Relaxed crystal structures

CaGa2O(BO3)2 (R32), relaxed in HSE06:
{"group": "R32", "cell": {"a": 4.855, "c": 24.359}, "sites": [["Ca", "3a", 0, 0, 0], ["Ga", "6c", 0, 0, 0.4284], ["B", "6c", 0, 0, 0.2687], ["O", "3b", 0, 0, 0.5], ["O", "18f", 0.0214, 0.2921, 0.2707]]}

Ca2Mg(BO3)2 (C2/m), relaxed in HSE06:
{"group": "C2/m", "cell": {"a": 8.683, "b": 5.058, "c": 5.911, "beta": 118.31}, "sites": [["Ca", "4i", 0.2046, 0, 0.6812], ["Mg", "2a", 0, 0, 0], ["B", "4i", 0.4468, 0, 0.2393], ["O", "4i", 0.2702, 0, 0.1373], ["O", "8j", 0.04, 0.2668, 0.2865]]}

Ba2Ca(BO3)2 (C2/m), relaxed in HSE06:
{"group": "C2/m", "cell": {"a": 9.65, "b": 5.428, "c": 6.708, "beta": 119.37}, "sites": [["Ba", "4i", 0.2101, 0, 0.6851], ["Ca", "2a", 0, 0, 0], ["B", "4i", 0.4386, 0, 0.2434], ["O", "4i", 0.2784, 0, 0.1719], ["O", "8j", 0.0197, 0.2804, 0.2737]]}

CaGe(BO3)2 (R-3), relaxed in HSE06:
{"group": "R-3", "cell": {"a": 4.703, "c": 15.702}, "sites": [["Ca", "3a", 0, 0, 0], ["Ge", "3b", 0, 0, 0.5], ["B", "6c", 0, 0, 0.233], ["O", "18f", 0.0209, 0.4022, 0.9039]]}

CaSi(BO3)2 (R-3), relaxed in HSE06:
{"group": "R-3", "cell": {"a": 4.61, "c": 15.389}, "sites": [["Ca", "3a", 0, 0, 0], ["Si", "3b", 0, 0, 0.5], ["B", "6c", 0, 0, 0.2301], ["O", "18f", 0.0104, 0.4051, 0.9013]]}

SrCaMg(BO3)2 (Cm), relaxed in HSE06:
{"group": "Cm", "cell": {"a": 8.877, "b": 5.097, "c": 6.033, "beta": 118.51}, "sites": [["Ca", "2a", 0.2046, 0, 0.6812], ["Sr", "2a", 0.7905, 0, 0.311], ["Mg", "2a", -0.0047, 0, -0.0097], ["B", "2a", 0.439, 0, 0.2264], ["B", "2a", 0.5544, 0, 0.7524], ["O", "2a", 0.2649, 0, 0.1267], ["O", "2a", 0.7254, 0, 0.828], ["O", "4b", 0.0283, 0.2663, 0.2715], ["O", "4b", 0.9644, 0.2695, 0.7183]]}
